Relaxed structures: P42/mnm ZnF2(100) on Fm-3m CaO(100)

3 cells of ZnF2(100) on 4 of CaO(100), with [010] along [001]; the film is strained by +2.4% and +2.0% in the plane and −3.2% along its normal. The learned potential PET-MAD placed the film on the substrate, for up to three pairs of terminations. DFT then relaxed up to 6 Å on each side of the interface, with the rest of the substrate held and the rest of the film rigid, and the same atoms of each slab alone.

The interface (32 Ca, 48 F, 32 O and 24 Zn atoms), relaxed in r2SCAN+rVV10:
136
Lattice="3.3892 3.3892 0 -6.7783 6.7783 0 0 0 50.4" pbc="T T F"
O -0.001 3.386 6.699
Ca -1.694 5.081 6.668
Ca 1.696 5.081 6.668
O -3.39 6.775 6.699
O -0.001 6.775 6.699
Ca -5.083 8.47 6.668
Ca -1.694 8.47 6.668
O -3.39 10.165 6.699
O 1.694 1.694 9.044
Ca -3.388 3.388 9.034
Ca 0.001 3.388 9.034
O -1.695 5.084 9.044
O 1.694 5.084 9.044
Ca -6.778 6.777 9.034
Ca -3.389 6.777 9.034
O -1.695 8.473 9.044
O 0 0 11.426
Ca -1.695 1.695 11.426
Ca 1.695 1.695 11.426
O -3.389 3.389 11.426
O 0 3.389 11.426
Ca -5.084 5.084 11.426
Ca -1.695 5.084 11.426
O -3.389 6.778 11.426
Ca 0 0 13.822
O -1.695 1.695 13.822
O 1.695 1.695 13.822
Ca -3.389 3.389 13.822
Ca 0 3.389 13.822
O -5.084 5.084 13.822
O -1.695 5.084 13.822
Ca -3.389 6.778 13.822
O 0 0 16.219
Ca -1.695 1.695 16.219
Ca 1.695 1.695 16.219
O -3.389 3.389 16.219
O 0 3.389 16.219
Ca -5.084 5.084 16.219
Ca -1.695 5.084 16.219
O -3.389 6.778 16.219
Ca 0 0 18.616
O -1.695 1.695 18.616
O 1.695 1.695 18.616
Ca -3.389 3.389 18.616
Ca 0 3.389 18.616
O -5.084 5.084 18.616
O -1.695 5.084 18.616
Ca -3.389 6.778 18.616
Ca 1.686 1.705 21.015
O -3.393 3.398 21.028
O -0.01 3.38 21.014
Ca -5.08 5.088 21.001
Ca -1.684 5.075 21.015
Ca 1.688 5.077 21.012
O -6.771 6.775 21.027
O -3.385 6.783 21.022
O 1.654 5.044 23.305
O -5.074 5.095 23.345
Ca -3.377 6.79 23.32
Ca -3.393 3.395 23.432
Ca -0.012 3.378 23.388
O -1.691 5.096 23.396
Ca -6.773 6.775 23.432
O -5.073 8.477 23.396
F -0.684 2.724 25.668
F -3.488 4.296 25.838
F -5.89 6.696 25.84
Zn -4.288 5.897 26.592
Zn 0.478 1.615 26.775
Zn -1.792 3.89 26.776
F -2.282 5.705 27.524
F -4.487 7.907 27.525
F -0.084 3.329 27.892
F 2.746 3.937 28.07
F 0.525 6.158 28.07
F -1.74 8.449 28.145
Zn -1.277 6.649 28.995
Zn -3.542 8.912 28.994
Zn 1.012 4.425 29.07
F -3.053 7.137 29.915
F 1.524 2.622 29.966
F -0.791 4.936 29.965
F -1.343 2.068 30.393
F -3.601 4.319 30.354
F -5.871 6.587 30.354
Zn 0.429 1.581 31.279
Zn -1.83 3.84 31.279
Zn -4.09 6.1 31.279
F -0.048 3.366 32.184
F -2.308 5.626 32.184
F -4.567 7.885 32.184
F 2.775 3.93 32.638
F 0.515 6.19 32.638
F -1.744 8.449 32.638
Zn 0.994 4.405 33.545
Zn -1.266 6.664 33.545
Zn -3.525 8.924 33.545
F 1.473 2.619 34.453
F -0.787 4.879 34.453
F -3.046 7.138 34.453
F -1.35 2.057 34.903
F -3.609 4.316 34.903
F -5.869 6.576 34.903
Zn 0.429 1.581 35.813
Zn -1.83 3.84 35.813
Zn -4.09 6.1 35.813
F -0.048 3.366 36.719
F -2.308 5.626 36.719
F -4.567 7.885 36.719
F 2.775 3.93 37.173
F 0.515 6.19 37.173
F -1.744 8.449 37.173
Zn 0.994 4.405 38.08
Zn -1.266 6.664 38.08
Zn -3.525 8.924 38.08
F 1.476 2.627 38.989
F -0.784 4.887 38.989
F -3.043 7.146 38.989
F -1.35 2.063 39.438
F -3.609 4.322 39.438
F -5.869 6.582 39.438
Zn 0.431 1.583 40.349
Zn -1.829 3.842 40.349
Zn -4.088 6.102 40.349
F -0.034 3.377 41.248
F -2.294 5.636 41.248
F -4.553 7.896 41.248
F -0.553 0.6 41.77
F -2.813 2.86 41.77
F -5.072 5.119 41.77
Zn 0.962 4.367 42.662
Zn -1.297 6.626 42.662
Zn -3.557 8.886 42.662
F 1.704 2.848 43.624
F -0.555 5.107 43.624
F -2.815 7.367 43.624

The strained slab of P42/mnm ZnF2(100) alone (48 F and 24 Zn atoms), relaxed in r2SCAN+rVV10:
72
Lattice="3.3892 3.3892 0 -6.7783 6.7783 0 0 0 32" pbc="T T F"
F -1.127 2.284 7.07
F -3.385 4.545 7.069
F -5.644 6.804 7.069
Zn 0.383 1.536 8.034
Zn -1.876 3.795 8.035
Zn -4.135 6.055 8.034
F 0.014 3.43 8.91
F -2.245 5.689 8.91
F -4.505 7.949 8.91
F 2.784 3.939 9.442
F 0.525 6.199 9.443
F -1.734 8.458 9.441
Zn 0.985 4.4 10.34
Zn -1.275 6.66 10.34
Zn -3.533 8.919 10.34
F 1.461 2.617 11.242
F -0.799 4.877 11.242
F -3.058 7.136 11.242
F -1.361 2.054 11.694
F -3.62 4.314 11.693
F -5.879 6.574 11.693
Zn 0.42 1.575 12.6
Zn -1.84 3.835 12.6
Zn -4.099 6.094 12.6
F -0.058 3.361 13.506
F -2.317 5.62 13.506
F -4.577 7.88 13.506
F 2.765 3.925 13.96
F 0.506 6.184 13.96
F -1.753 8.444 13.96
Zn 0.984 4.4 14.867
Zn -1.275 6.659 14.867
Zn -3.535 8.918 14.867
F 1.464 2.614 15.775
F -0.796 4.874 15.775
F -3.055 7.133 15.775
F -1.359 2.051 16.224
F -3.619 4.311 16.224
F -5.878 6.57 16.224
Zn 0.42 1.575 17.135
Zn -1.84 3.835 17.135
Zn -4.099 6.094 17.135
F -0.058 3.361 18.041
F -2.317 5.62 18.041
F -4.577 7.88 18.041
F 2.765 3.925 18.494
F 0.506 6.184 18.494
F -1.753 8.444 18.494
Zn 0.984 4.4 19.402
Zn -1.275 6.659 19.402
Zn -3.535 8.918 19.402
F 1.466 2.622 20.311
F -0.793 4.881 20.311
F -3.053 7.141 20.311
F -1.359 2.058 20.759
F -3.619 4.317 20.759
F -5.878 6.577 20.759
Zn 0.421 1.578 21.671
Zn -1.838 3.837 21.671
Zn -4.098 6.097 21.671
F -0.044 3.372 22.57
F -2.303 5.631 22.57
F -4.563 7.891 22.57
F -0.563 0.595 23.092
F -2.822 2.854 23.092
F -5.082 5.114 23.092
Zn 0.953 4.361 23.983
Zn -1.306 6.621 23.983
Zn -3.566 8.88 23.983
F 1.695 2.842 24.945
F -0.564 5.102 24.945
F -2.824 7.361 24.945
